Relaxed structures from a DFT study of one triplet O2 molecule in amorphous silicon oxycarbide with 9% C and no H (modelled as Si42C10O64)

They can include metastable forms, forms that only their symmetry keeps from distorting, and reference structures, such as a clean host or a free molecule. Many lattices were held, and may come from another functional. Learned potentials proposed many of the starting structures, and made any amorphous part.

A cell of the film with one added O2 (10 C, 66 O and 42 Si atoms, net moment 2 μB), relaxed in r2SCAN+rVV10:
118
Lattice="11.5211 0.0333 0.2848 0.0338 11.5168 0.5109 0.2905 0.5199 11.7174" pbc="T T T"
O 0.248 8.832 0.469
Si 11.064 0.725 0.596
Si 7.917 7.415 0.643
O 4.877 2.656 0.842
C 4.295 5.519 0.862
O 9.726 1.335 1.315
O 1.623 4.453 1.398
O 11.359 6.429 1.429
Si 0.413 3.328 1.491
O 6.969 4.509 1.501
O 2.722 1.248 1.588
Si 9.975 5.594 1.611
O 6.613 7.097 1.561
O 8.792 8.418 1.59
O 10.468 4.093 1.949
Si 5.882 5.705 1.865
Si 0.527 9.288 1.992
Si 3.992 2.143 2.093
Si 2.946 5.118 2.13
C 0.264 11.119 2.172
O 7.412 1.406 2.345
Si 1.492 0.651 2.518
O 1.983 8.84 2.52
Si 8.923 1.035 2.665
O 9.271 6.249 2.913
O 4.883 1.132 2.994
C 0.759 2.312 3.072
C 3.577 3.661 3.149
O 2.582 6.433 3.054
Si 9.207 7.881 3.092
O 5.542 5.608 3.445
Si 6.33 1.611 3.514
C 10.759 8.682 3.617
O 9.069 10.974 3.582
Si 2.464 7.911 3.763
Si 10.581 10.487 3.839
O 6.311 3.168 3.86
O 9.556 1.737 3.985
Si 2.095 3.191 4.091
Si 5.101 4.184 4.109
O 8.097 8.061 4.245
O 2.182 11.197 4.179
O 3.895 8.535 4.252
Si 10.901 2.359 4.617
O 1.406 4.551 4.68
O 6.806 0.825 4.806
O 10.442 3.851 5.087
O 2.56 2.187 5.295
Si 11.19 7.999 5.343
C 1.421 8.421 5.331
Si 1.354 10.336 5.309
O 11.302 10.826 5.268
O 11.009 6.382 5.412
O 5.896 7.716 5.636
O 5.052 4.293 5.718
Si 11.504 4.887 5.708
O 3.607 6.456 5.679
Si 4.329 7.939 5.698
Si 7.376 8.295 5.651
O 7.342 9.879 5.91
O 11.565 1.706 5.988
Si 1.554 1.351 6.256
O 4.965 10.9 6.415
Si 6.563 11.198 6.379
Si 4.175 5.261 6.633
O 10.338 8.587 6.632
O 8.063 7.568 6.92
C 1.927 11.056 6.879
O 0.266 4.548 6.994
O 2.959 4.4 7.212
O 8.38 4.47 7.16
Si 1.868 8.049 7.192
C 3.678 8.611 7.362
Si 3.707 10.546 7.381
O 1.835 1.76 7.808
O 5.013 6.044 7.773
O 1.642 6.556 7.806
Si 9.224 8.281 7.796
O 7.208 11.707 7.763
Si 1.575 4.925 7.872
O 0.874 8.946 8.181
O 7.932 4.545 8.297
Si 0.91 10.55 8.385
Si 4.644 7.446 8.52
O 8.692 9.64 8.517
O 3.965 11.557 8.684
Si 2.649 0.789 8.87
O 9.679 7.238 8.945
O 11.045 11.416 8.876
O 6.001 8.178 9.021
Si 7.83 10.931 9.033
O 1.564 4.191 9.298
Si 10.286 0.784 9.548
O 10.443 2.414 9.511
O 1.755 10.997 9.72
O 3.87 6.937 9.854
O 6.518 10.552 9.935
O 8.764 11.909 9.909
O 10.709 5.043 10.017
O 2.84 1.781 10.11
Si 10.259 6.582 10.304
Si 6.227 9.036 10.389
Si 2.197 3.259 10.471
O 11.605 7.458 10.648
Si 10.519 3.565 10.684
O 3.577 4.102 10.813
O 6.464 4.733 10.872
O 7.646 8.629 11.036
O 8.98 3.694 11.344
Si 3.979 7.384 11.417
O 4.953 8.724 11.366
C 0.581 2.946 11.532
O 10.928 11.905 11.515
Si 4.965 4.477 11.59
Si 7.926 4.889 11.715
Si 0.832 7.823 11.73
C 9.128 6.411 11.805
O 2.431 7.673 11.784

A cell of the film with one added O2 (10 C, 66 O and 42 Si atoms, net moment 2 μB), relaxed in r2SCAN+rVV10:
118
Lattice="11.5211 0.0333 0.2848 0.0338 11.5168 0.5109 0.2905 0.5199 11.7174" pbc="T T T"
O 0.249 8.831 0.475
Si 11.063 0.723 0.601
Si 7.918 7.411 0.649
O 4.879 2.653 0.846
C 4.296 5.515 0.866
O 9.726 1.333 1.32
O 1.621 4.452 1.406
O 11.359 6.429 1.437
Si 0.413 3.325 1.498
O 6.968 4.505 1.506
O 6.02 10.327 1.523
O 2.721 1.248 1.593
Si 9.976 5.592 1.618
O 6.613 7.092 1.567
O 8.79 8.415 1.598
Si 5.882 5.702 1.87
O 10.469 4.09 1.955
Si 0.527 9.288 1.998
Si 3.991 2.143 2.097
Si 2.946 5.116 2.135
C 0.264 11.117 2.178
O 7.412 1.412 2.353
Si 1.492 0.651 2.524
O 1.985 8.84 2.525
Si 8.923 1.037 2.672
O 6.17 10.011 2.695
O 9.271 6.245 2.919
O 4.882 1.135 3.001
C 0.758 2.311 3.079
O 2.583 6.432 3.058
Si 9.208 7.877 3.1
C 3.576 3.66 3.153
O 5.541 5.605 3.449
Si 6.33 1.61 3.522
C 10.759 8.682 3.623
O 9.069 10.975 3.588
Si 2.463 7.91 3.769
Si 10.581 10.486 3.844
O 6.309 3.166 3.871
O 9.556 1.737 3.992
Si 2.095 3.189 4.096
Si 5.098 4.183 4.115
O 2.183 11.197 4.184
O 8.104 8.049 4.258
O 3.894 8.535 4.258
Si 10.9 2.359 4.625
O 1.404 4.549 4.684
O 6.807 0.819 4.809
O 10.438 3.849 5.102
O 2.56 2.186 5.3
Si 11.189 7.999 5.349
C 1.42 8.421 5.337
Si 1.354 10.336 5.314
O 11.302 10.825 5.272
O 11.011 6.382 5.415
O 5.895 7.714 5.643
O 5.046 4.295 5.723
Si 11.505 4.887 5.714
O 3.604 6.458 5.685
Si 4.328 7.94 5.705
Si 7.377 8.288 5.66
O 7.34 9.873 5.913
O 11.566 1.705 5.995
Si 1.555 1.35 6.262
O 4.962 10.897 6.414
Si 6.561 11.192 6.383
Si 4.171 5.263 6.64
O 10.335 8.585 6.639
O 8.062 7.561 6.929
C 1.927 11.055 6.884
O 0.266 4.551 7.001
O 2.957 4.4 7.218
Si 1.867 8.049 7.198
C 3.676 8.612 7.368
Si 3.706 10.546 7.385
O 1.838 1.759 7.813
O 5.008 6.046 7.78
O 1.642 6.557 7.814
Si 9.222 8.277 7.804
O 7.2 11.698 7.769
Si 1.575 4.926 7.879
O 0.872 8.945 8.186
Si 0.91 10.55 8.39
Si 4.639 7.449 8.527
O 8.687 9.636 8.523
O 3.966 11.556 8.687
Si 2.651 0.788 8.875
O 11.046 11.414 8.882
O 9.681 7.238 8.955
O 5.996 8.183 9.028
Si 7.827 10.928 9.041
O 1.564 4.19 9.305
O 10.446 2.411 9.518
Si 10.287 0.782 9.554
O 1.757 10.996 9.725
O 3.865 6.939 9.86
O 8.764 11.908 9.913
O 10.707 5.04 10.022
O 6.52 10.552 9.952
O 2.841 1.779 10.115
Si 10.262 6.58 10.312
Si 6.226 9.036 10.399
Si 2.198 3.257 10.476
Si 10.522 3.563 10.691
O 11.609 7.454 10.656
O 3.578 4.1 10.817
O 6.468 4.73 10.873
O 7.645 8.62 11.04
O 8.982 3.691 11.349
Si 3.978 7.381 11.424
O 4.953 8.72 11.376
C 0.582 2.944 11.538
O 10.927 11.901 11.521
Si 4.968 4.474 11.593
Si 7.928 4.885 11.723
Si 0.833 7.821 11.738
C 9.131 6.407 11.813
O 2.432 7.67 11.795

A cell of the film with one added O2 (10 C, 66 O and 42 Si atoms, net moment 2 μB), relaxed in r2SCAN+rVV10:
118
Lattice="11.5211 0.0333 0.2848 0.0338 11.5168 0.5109 0.2905 0.5199 11.7174" pbc="T T T"
O 0.258 8.835 0.472
Si 11.073 0.727 0.598
Si 7.927 7.418 0.647
O 4.887 2.658 0.838
C 4.305 5.522 0.863
O 9.737 1.339 1.319
O 1.629 4.457 1.402
O 11.369 6.434 1.433
Si 0.422 3.329 1.493
O 6.978 4.51 1.506
O 2.729 1.251 1.589
Si 9.986 5.598 1.615
O 6.623 7.098 1.564
O 8.801 8.421 1.594
Si 5.891 5.707 1.867
O 10.478 4.096 1.95
Si 0.535 9.291 1.996
Si 4.002 2.145 2.09
Si 2.955 5.12 2.131
C 0.273 11.121 2.175
O 7.423 1.412 2.347
Si 1.501 0.654 2.52
O 1.992 8.842 2.524
Si 8.934 1.039 2.669
O 9.281 6.251 2.916
O 4.893 1.133 2.99
C 0.767 2.315 3.074
C 3.586 3.662 3.146
O 2.592 6.434 3.056
Si 9.216 7.883 3.096
O 5.55 5.609 3.447
Si 6.339 1.612 3.515
C 10.768 8.685 3.62
O 9.079 10.978 3.585
Si 2.474 7.913 3.766
Si 10.59 10.49 3.842
O 6.317 3.168 3.865
O 9.566 1.739 3.989
Si 2.105 3.191 4.09
Si 5.106 4.186 4.109
O 8.105 8.06 4.246
O 2.191 11.2 4.181
O 3.905 8.537 4.255
Si 10.91 2.362 4.622
O 1.414 4.549 4.682
O 6.814 0.823 4.805
O 10.446 3.852 5.097
O 2.575 2.187 5.291
Si 11.2 8.001 5.345
C 1.431 8.424 5.334
Si 1.364 10.339 5.312
O 11.311 10.828 5.271
O 11.023 6.384 5.407
O 5.904 7.713 5.64
O 5.055 4.296 5.717
Si 11.514 4.889 5.71
O 3.613 6.459 5.684
Si 4.337 7.94 5.702
Si 7.385 8.291 5.654
O 7.35 9.875 5.911
O 11.58 1.71 5.991
Si 1.57 1.354 6.256
O 4.973 10.899 6.412
Si 6.571 11.195 6.378
Si 4.18 5.262 6.637
O 10.348 8.585 6.636
O 8.074 7.563 6.921
C 1.938 11.059 6.881
O 0.273 4.556 6.997
O 2.962 4.403 7.211
Si 1.877 8.053 7.196
C 3.687 8.614 7.365
Si 3.717 10.548 7.383
O 1.854 1.766 7.806
O 5.017 6.043 7.779
O 1.65 6.561 7.812
Si 9.232 8.277 7.799
O 7.215 11.7 7.762
Si 1.582 4.93 7.875
O 6.853 3.106 8.206
O 0.885 8.951 8.185
Si 0.921 10.556 8.387
O 5.682 2.879 8.481
Si 4.65 7.449 8.523
O 8.701 9.637 8.519
O 3.978 11.556 8.685
Si 2.666 0.795 8.87
O 11.056 11.42 8.879
O 9.687 7.238 8.951
O 6.009 8.177 9.026
Si 7.839 10.928 9.034
O 1.572 4.194 9.299
O 10.452 2.415 9.515
Si 10.295 0.786 9.55
O 1.767 11.007 9.721
O 3.876 6.942 9.857
O 6.527 10.553 9.938
O 8.772 11.91 9.908
O 10.716 5.044 10.02
O 2.857 1.787 10.11
Si 10.27 6.584 10.309
Si 6.236 9.038 10.392
Si 2.208 3.263 10.472
Si 10.53 3.567 10.688
O 11.616 7.459 10.652
O 3.583 4.111 10.817
O 6.477 4.744 10.874
O 7.654 8.63 11.039
O 8.989 3.696 11.346
Si 3.988 7.387 11.421
O 4.963 8.727 11.37
C 0.591 2.948 11.534
O 10.933 11.906 11.519
Si 4.976 4.482 11.589
Si 7.938 4.892 11.722
Si 0.842 7.826 11.734
C 9.139 6.414 11.81
O 2.441 7.676 11.79

A cell of the film with one added O2 (10 C, 66 O and 42 Si atoms, net moment 2 μB), relaxed in r2SCAN+rVV10:
118
Lattice="11.5211 0.0333 0.2848 0.0338 11.5168 0.5109 0.2905 0.5199 11.7174" pbc="T T T"
O 0.256 8.835 0.469
Si 11.069 0.727 0.598
Si 7.922 7.418 0.643
O 4.886 2.653 0.843
C 4.301 5.517 0.86
O 4.923 10.783 1.207
O 9.731 1.338 1.317
O 1.625 4.457 1.401
O 11.364 6.434 1.431
Si 0.417 3.331 1.494
O 6.973 4.509 1.502
O 2.724 1.255 1.592
Si 9.98 5.598 1.614
O 6.617 7.098 1.558
O 8.795 8.422 1.59
O 5.983 10.29 1.57
Si 5.886 5.707 1.863
O 10.473 4.097 1.951
Si 0.532 9.292 1.993
Si 3.997 2.146 2.096
Si 2.951 5.12 2.129
C 0.268 11.122 2.174
O 7.415 1.413 2.348
Si 1.496 0.656 2.52
O 1.989 8.845 2.52
Si 8.926 1.039 2.666
O 9.274 6.253 2.914
O 4.886 1.142 3.007
C 0.762 2.316 3.075
C 3.581 3.664 3.149
O 2.59 6.437 3.052
Si 9.21 7.886 3.093
O 5.545 5.611 3.443
Si 6.336 1.617 3.521
C 10.764 8.686 3.617
O 9.072 10.977 3.582
Si 2.471 7.915 3.763
Si 10.585 10.49 3.84
O 6.318 3.174 3.865
O 9.561 1.74 3.986
Si 2.1 3.193 4.092
Si 5.104 4.188 4.108
O 8.1 8.066 4.244
O 2.187 11.201 4.18
O 3.902 8.541 4.25
Si 10.904 2.363 4.621
O 1.409 4.553 4.68
O 6.816 0.827 4.808
O 10.442 3.853 5.098
O 2.565 2.19 5.295
Si 11.196 8.002 5.342
C 1.427 8.425 5.33
Si 1.359 10.34 5.31
O 11.306 10.829 5.269
O 11.017 6.385 5.408
O 5.9 7.718 5.637
O 5.049 4.297 5.715
Si 11.509 4.89 5.709
O 3.608 6.463 5.677
Si 4.333 7.944 5.698
Si 7.382 8.295 5.652
O 7.347 9.879 5.915
O 11.571 1.709 5.99
Si 1.56 1.354 6.258
O 4.971 10.905 6.416
Si 6.57 11.2 6.382
Si 4.174 5.266 6.63
O 10.344 8.587 6.633
O 8.071 7.565 6.918
C 1.932 11.059 6.88
O 0.27 4.555 6.997
O 2.96 4.404 7.21
Si 1.873 8.053 7.192
C 3.683 8.616 7.362
Si 3.713 10.55 7.382
O 1.842 1.763 7.81
O 5.013 6.046 7.771
O 1.648 6.561 7.808
Si 9.229 8.279 7.797
O 7.215 11.706 7.766
Si 1.579 4.93 7.874
O 0.878 8.949 8.181
Si 0.914 10.553 8.386
Si 4.645 7.448 8.519
O 8.698 9.638 8.518
O 3.97 11.559 8.686
Si 2.655 0.791 8.872
O 9.685 7.238 8.947
O 11.049 11.418 8.879
O 6.006 8.173 9.018
Si 7.836 10.928 9.036
O 1.571 4.194 9.3
O 10.448 2.413 9.517
Si 10.291 0.783 9.553
O 1.76 10.999 9.721
O 3.868 6.937 9.85
O 6.522 10.548 9.935
O 8.768 11.904 9.917
O 10.713 5.043 10.019
O 2.845 1.782 10.112
Si 10.266 6.584 10.306
Si 6.234 9.031 10.385
Si 2.203 3.261 10.473
O 11.612 7.459 10.65
Si 10.527 3.566 10.688
O 3.584 4.101 10.815
O 6.474 4.731 10.87
O 7.653 8.624 11.03
O 8.987 3.696 11.346
Si 3.982 7.379 11.414
O 4.96 8.714 11.361
C 0.586 2.949 11.535
O 10.934 11.904 11.519
Si 4.974 4.475 11.59
Si 7.933 4.889 11.719
Si 0.838 7.826 11.732
C 9.135 6.413 11.808
O 2.437 7.672 11.787

A cell of the film with one added O2 (10 C, 66 O and 42 Si atoms, net moment 2 μB), relaxed in r2SCAN+rVV10:
118
Lattice="11.5211 0.0333 0.2848 0.0338 11.5168 0.5109 0.2905 0.5199 11.7174" pbc="T T T"
O 0.216 8.86 0.523
Si 11.033 0.752 0.65
Si 7.887 7.44 0.697
O 4.847 2.682 0.893
C 4.264 5.544 0.914
O 9.695 1.362 1.368
Si 0.383 3.354 1.546
O 1.59 4.481 1.454
O 11.328 6.457 1.485
O 2.692 1.275 1.643
O 6.936 4.533 1.555
O 6.583 7.121 1.615
O 8.761 8.443 1.646
O 6.141 10.329 1.554
Si 9.945 5.621 1.667
Si 5.851 5.731 1.918
O 10.438 4.119 2.003
Si 0.495 9.316 2.047
Si 3.961 2.173 2.146
Si 2.915 5.146 2.183
C 0.232 11.146 2.227
O 7.382 1.444 2.403
Si 1.461 0.679 2.572
O 1.952 8.868 2.574
Si 8.893 1.066 2.72
O 6.075 10.028 2.739
O 9.24 6.273 2.968
O 4.852 1.166 3.051
C 0.728 2.34 3.127
O 2.551 6.461 3.107
Si 9.177 7.906 3.148
C 3.546 3.69 3.201
O 5.509 5.635 3.498
Si 6.3 1.642 3.573
O 9.037 11.004 3.633
C 10.727 8.711 3.672
Si 2.431 7.939 3.818
O 6.28 3.198 3.922
Si 10.548 10.515 3.893
O 9.527 1.765 4.04
Si 2.065 3.218 4.144
Si 5.067 4.213 4.164
O 2.151 11.225 4.233
O 8.07 8.081 4.303
O 3.86 8.564 4.307
Si 10.87 2.388 4.673
O 1.374 4.577 4.734
O 6.778 0.85 4.86
O 10.407 3.878 5.15
O 2.532 2.214 5.347
O 11.269 10.854 5.322
Si 11.157 8.027 5.398
C 1.388 8.449 5.386
Si 1.322 10.365 5.364
O 10.981 6.41 5.462
O 3.571 6.487 5.735
O 5.862 7.744 5.686
Si 7.345 8.319 5.707
O 5.014 4.325 5.772
Si 11.474 4.915 5.762
Si 4.296 7.969 5.753
O 11.537 1.735 6.043
O 7.312 9.903 5.964
Si 1.526 1.379 6.31
Si 6.532 11.222 6.432
O 4.934 10.925 6.464
Si 4.14 5.293 6.689
O 10.303 8.611 6.687
C 1.896 11.084 6.933
O 0.235 4.58 7.05
O 8.028 7.591 6.977
Si 1.836 8.078 7.247
O 2.926 4.43 7.267
C 3.645 8.642 7.416
Si 3.676 10.574 7.433
O 4.978 6.077 7.829
O 7.173 11.727 7.818
O 1.808 1.789 7.861
Si 1.543 4.956 7.928
O 1.61 6.586 7.863
Si 9.189 8.305 7.853
O 0.84 8.975 8.235
Si 0.879 10.579 8.439
Si 4.609 7.479 8.576
O 8.66 9.665 8.575
O 3.936 11.585 8.735
Si 2.621 0.817 8.924
O 11.015 11.444 8.931
O 9.646 7.264 9.003
O 5.964 8.212 9.08
Si 7.798 10.956 9.09
O 1.532 4.219 9.353
Si 10.256 0.81 9.603
O 10.415 2.44 9.568
O 1.726 11.025 9.773
O 3.833 6.969 9.909
O 6.488 10.581 9.998
O 8.733 11.936 9.964
O 10.677 5.069 10.072
O 2.812 1.808 10.163
Si 10.23 6.609 10.36
Si 6.194 9.066 10.45
Si 2.167 3.286 10.524
Si 10.491 3.591 10.74
O 11.575 7.484 10.704
O 3.547 4.13 10.865
O 6.437 4.76 10.922
O 7.614 8.649 11.088
O 8.95 3.72 11.398
O 4.921 8.75 11.427
Si 3.946 7.411 11.473
C 0.551 2.973 11.587
Si 4.937 4.504 11.641
O 10.896 11.93 11.571
Si 7.897 4.914 11.771
O 2.4 7.7 11.843
Si 0.801 7.851 11.786
C 9.099 6.436 11.861

A cell of the film with one added O2 (10 C, 66 O and 42 Si atoms, net moment 2 μB), relaxed in r2SCAN+rVV10:
118
Lattice="11.5211 0.0333 0.2848 0.0338 11.5168 0.5109 0.2905 0.5199 11.7174" pbc="T T T"
O 0.223 8.797 0.401
Si 11.04 0.688 0.528
Si 7.892 7.38 0.576
O 4.855 2.621 0.767
C 4.269 5.483 0.793
O 9.703 1.3 1.248
O 1.595 4.418 1.331
Si 0.388 3.291 1.423
O 6.943 4.472 1.434
O 11.335 6.395 1.363
O 2.695 1.213 1.516
Si 9.951 5.56 1.545
O 6.587 7.06 1.492
O 8.766 8.383 1.524
Si 5.857 5.669 1.796
O 10.443 4.058 1.881
Si 0.501 9.252 1.926
Si 3.968 2.107 2.018
Si 2.921 5.081 2.061
C 0.239 11.082 2.104
O 7.388 1.372 2.275
Si 1.467 0.616 2.449
O 1.958 8.803 2.453
Si 8.899 1 2.598
O 9.246 6.213 2.846
O 4.859 1.093 2.917
C 0.733 2.276 3.004
O 2.558 6.396 2.986
Si 9.181 7.846 3.026
C 3.552 3.623 3.076
Si 6.304 1.572 3.443
O 5.516 5.569 3.375
C 10.734 8.647 3.55
O 9.045 10.939 3.514
Si 2.44 7.874 3.696
O 6.283 3.127 3.793
Si 10.556 10.451 3.772
O 9.532 1.701 3.918
Si 2.072 3.152 4.021
Si 5.073 4.146 4.037
O 2.158 11.162 4.11
O 8.07 8.023 4.177
O 3.872 8.497 4.185
Si 10.877 2.323 4.551
O 1.381 4.51 4.612
O 6.78 0.78 4.731
O 10.413 3.813 5.027
O 2.54 2.148 5.223
Si 1.331 10.301 5.241
O 11.278 10.79 5.201
O 10.99 6.345 5.337
Si 11.167 7.962 5.274
C 1.397 8.385 5.263
O 5.019 4.257 5.645
Si 11.48 4.85 5.639
O 3.578 6.419 5.613
O 5.87 7.671 5.57
Si 4.303 7.899 5.631
Si 7.351 8.251 5.585
O 7.313 9.834 5.846
O 11.546 1.671 5.92
Si 1.535 1.314 6.188
Si 6.538 11.157 6.309
O 4.94 10.865 6.35
Si 4.145 5.221 6.565
O 10.314 8.546 6.564
C 1.904 11.019 6.811
O 0.237 4.516 6.928
O 8.041 7.522 6.85
O 2.926 4.362 7.139
Si 1.843 8.013 7.125
C 3.653 8.573 7.295
Si 3.682 10.506 7.316
O 1.817 1.723 7.739
O 4.981 6.002 7.708
O 1.616 6.521 7.741
Si 9.2 8.238 7.728
O 7.19 11.667 7.689
Si 1.548 4.89 7.804
O 0.848 8.91 8.113
O 5.421 2.679 8.295
Si 0.883 10.515 8.316
O 8.668 9.598 8.447
Si 4.615 7.406 8.453
O 3.939 11.51 8.623
Si 2.624 0.75 8.804
O 11.019 11.381 8.806
O 9.654 7.2 8.88
O 5.976 8.132 8.955
Si 7.807 10.89 8.962
O 6.002 2.165 9.243
O 1.538 4.154 9.229
O 10.415 2.375 9.446
Si 10.261 0.746 9.481
O 1.726 10.962 9.653
O 3.839 6.902 9.787
O 8.739 11.865 9.843
O 6.491 10.51 9.858
O 2.814 1.742 10.044
O 10.682 5.005 9.951
Si 10.237 6.546 10.239
Si 6.202 8.996 10.318
Si 2.172 3.223 10.402
Si 10.494 3.528 10.618
O 11.583 7.42 10.581
O 3.554 4.066 10.742
O 6.443 4.712 10.801
O 7.621 8.595 10.968
O 8.953 3.659 11.275
O 4.929 8.688 11.297
Si 3.953 7.349 11.35
O 10.902 11.866 11.449
C 0.556 2.91 11.464
Si 4.942 4.445 11.518
Si 7.903 4.856 11.65
C 9.105 6.376 11.739
O 2.407 7.639 11.72
Si 0.808 7.788 11.664

A cell of the film with one added O2 (10 C, 66 O and 42 Si atoms, net moment 2 μB), relaxed in r2SCAN+rVV10:
118
Lattice="12.1767 0.158 0.2167 0.1586 11.6059 -0.4266 0.2166 -0.4225 12.1184" pbc="T T T"
Si 0.812 10.451 -0.283
Si 2.375 4.043 0.129
O 7.178 9.518 0.171
Si 4.474 6.011 0.276
C 4.9 7.835 0.521
C 3.716 2.788 0.559
Si 3.107 8.586 0.645
Si 11.932 4.825 0.839
Si 5.448 3.283 0.93
O 3.476 0.134 1.02
O 10.747 5.889 1.021
O 6.444 1.972 1.057
C 11.391 3.043 1.13
C 1.689 7.439 1.112
Si 9.444 2.862 1.226
O 0.53 10.087 1.27
C 8.333 4.493 1.392
Si 7.715 9.883 1.626
C 1.288 4.524 1.686
O 7.575 11.447 1.691
Si 3.15 1.529 1.786
O 3.803 5.742 1.824
O 3.155 9.628 1.889
Si 9.544 5.654 2.026
Si 0.57 8.638 1.988
O 9.264 9.66 2.014
O 1.586 1.732 2.194
O 11.292 8.124 2.235
Si 2.224 6.045 2.279
Si 5.743 7.742 2.296
Si 7.29 1.393 2.352
Si 0.521 2.955 2.391
O 8.937 7.076 2.423
O 8.779 2.044 2.491
O 5.701 3.875 2.453
O 6.395 6.3 2.577
O 6.904 8.848 2.557
Si 7.001 4.794 2.724
Si 9.818 8.378 2.791
O 5.248 10.842 2.99
O 3.941 1.558 3.202
Si 4.071 9.741 3.198
O 10.198 4.911 3.327
O 4.644 8.229 3.414
O 0.946 8.854 3.553
O 6.494 1.501 3.776
O 2.022 6.533 3.852
Si 5.087 0.755 4.022
O 12.202 3.082 4.16
O 7.71 4.556 4.176
O 9.792 8.449 4.4
O 3.167 10.312 4.378
Si 9.271 4.621 4.643
Si 1.135 7.687 4.661
O 2.787 3.854 5.01
O 9.823 3.24 5.288
O 11.899 7.14 5.266
O 3.918 3.76 5.468
O 9.521 5.942 5.543
Si 10.306 7.373 5.497
Si 3.48 11.402 5.537
O 4.704 0.574 5.601
Si 11.416 2.981 5.583
O 2.152 0.905 5.953
O 1.709 8.435 5.998
O 11.76 1.588 6.356
O 11.797 4.148 6.652
O 9.959 8.031 6.912
O 3.349 10.462 6.865
O 0.812 10.904 6.943
Si 0.88 0.88 6.963
Si 1.908 9.675 7.056
Si 11.15 4.542 8.098
O 1.34 1.836 8.197
O 9.598 4.026 8.246
O 11.299 6.147 8.204
Si 10.338 7.433 8.353
O 1.859 9.056 8.541
O 2.365 4.35 8.799
O 7.055 3.352 9.128
O 11.039 8.701 9.063
Si 1.334 3.122 9.221
O 4.966 4.927 9.168
O 9.036 6.896 9.16
O 3.365 6.974 9.218
Si 8.668 3.272 9.348
O 11.996 3.855 9.286
O 9.145 1.719 9.453
Si 3.439 5.35 9.542
Si 2.319 8.131 9.767
O 4.661 2.466 9.962
Si 5.711 3.727 9.98
O 9.885 10.945 10.079
O 6.885 7.854 10.223
O 1.151 7.172 10.396
Si 10.573 9.503 10.384
O 3.615 0.149 10.583
Si 8.423 7.411 10.562
Si 9.895 0.94 10.659
O 11.478 1.309 10.658
O 8.869 3.984 10.79
Si 3.561 1.733 10.925
C 1.816 2.468 10.912
O 5.306 9.82 10.998
O 9.5 8.518 11.091
C 2.669 9.211 11.277
O 11.89 9.718 11.259
Si 3.904 10.572 11.259
O 0.517 4.943 11.365
C 3.186 5.206 11.369
Si 6.12 8.52 11.495
Si 0.373 1.471 11.631
Si 1.581 6.164 11.601
O 8.242 6.284 11.717
C 6.065 4.266 11.794
Si 7.913 4.695 11.912
O 0.969 0.027 12.103
O 9.289 1.488 12.063

A cell of the film with one added O2 (10 C, 66 O and 42 Si atoms, net moment 2 μB), relaxed in r2SCAN+rVV10:
118
Lattice="12.1767 0.158 0.2167 0.1586 11.6059 -0.4266 0.2166 -0.4225 12.1184" pbc="T T T"
Si 0.81 10.445 -0.282
Si 2.371 4.039 0.127
O 7.181 9.5 0.178
Si 4.47 6.005 0.275
C 4.896 7.829 0.525
C 3.713 2.784 0.558
Si 3.103 8.58 0.645
Si 11.928 4.82 0.838
Si 5.445 3.279 0.929
O 3.47 0.13 1.025
O 10.744 5.886 1.02
O 6.44 1.968 1.054
C 11.386 3.038 1.131
C 1.685 7.433 1.112
Si 9.439 2.858 1.226
O 0.528 10.081 1.272
C 8.33 4.49 1.392
Si 7.71 9.878 1.632
C 1.284 4.519 1.684
O 7.566 11.442 1.685
Si 3.146 1.527 1.788
O 3.799 5.736 1.824
O 3.15 9.622 1.889
Si 9.54 5.651 2.024
Si 0.567 8.631 1.989
O 9.258 9.66 2.025
O 1.58 1.728 2.193
O 11.287 8.121 2.234
Si 7.285 1.387 2.349
Si 2.22 6.038 2.277
Si 5.737 7.738 2.303
Si 0.517 2.951 2.391
O 8.932 7.074 2.42
O 8.774 2.037 2.489
O 5.7 3.87 2.451
O 6.392 6.297 2.582
O 6.896 8.846 2.566
Si 6.997 4.79 2.725
Si 9.814 8.374 2.793
O 5.239 10.842 2.988
O 3.935 1.562 3.205
Si 4.063 9.739 3.199
O 10.196 4.91 3.326
O 4.635 8.226 3.419
O 0.946 8.842 3.553
O 6.489 1.496 3.773
O 2.014 6.515 3.853
Si 5.081 0.754 4.02
O 12.21 3.083 4.165
O 7.708 4.55 4.176
O 9.789 8.44 4.402
O 3.158 10.316 4.375
Si 9.27 4.616 4.641
Si 1.133 7.675 4.662
O 4.611 5.29 5.158
O 9.823 3.233 5.283
O 11.896 7.133 5.271
O 9.518 5.934 5.545
Si 10.303 7.365 5.5
Si 3.475 11.404 5.537
O 4.699 0.576 5.6
Si 11.415 2.976 5.584
O 2.149 0.908 5.958
O 1.713 8.425 5.996
O 3.867 5.388 6.125
O 11.756 1.582 6.356
O 11.794 4.142 6.655
O 9.954 8.025 6.913
O 3.348 10.459 6.862
O 0.811 10.895 6.937
Si 0.876 0.874 6.965
Si 1.909 9.668 7.053
Si 11.145 4.536 8.1
O 1.329 1.826 8.203
O 9.592 4.019 8.245
O 11.293 6.141 8.207
Si 10.333 7.428 8.355
O 1.859 9.052 8.539
O 2.358 4.343 8.803
O 7.049 3.345 9.126
O 11.036 8.696 9.063
Si 1.328 3.115 9.224
O 4.962 4.921 9.167
O 9.03 6.893 9.161
O 3.362 6.968 9.216
Si 8.663 3.265 9.347
O 11.99 3.849 9.289
O 9.141 1.713 9.453
Si 3.435 5.344 9.54
Si 2.318 8.126 9.765
O 4.656 2.461 9.961
Si 5.707 3.721 9.979
O 9.883 10.939 10.081
O 6.88 7.851 10.225
O 1.149 7.168 10.396
Si 10.571 9.497 10.385
O 3.613 0.142 10.586
Si 8.418 7.407 10.563
Si 9.891 0.935 10.659
O 11.474 1.304 10.661
O 8.864 3.977 10.789
Si 3.558 1.727 10.926
C 1.812 2.462 10.914
O 5.308 9.819 11.011
O 9.498 8.512 11.092
C 2.667 9.206 11.277
O 11.888 9.711 11.26
Si 3.902 10.568 11.265
O 0.514 4.938 11.364
C 3.183 5.202 11.368
Si 6.118 8.513 11.501
Si 0.369 1.465 11.633
Si 1.578 6.159 11.6
O 8.238 6.278 11.716
C 6.061 4.261 11.793
Si 7.909 4.689 11.911
O 0.965 0.021 12.105
O 9.285 1.484 12.063
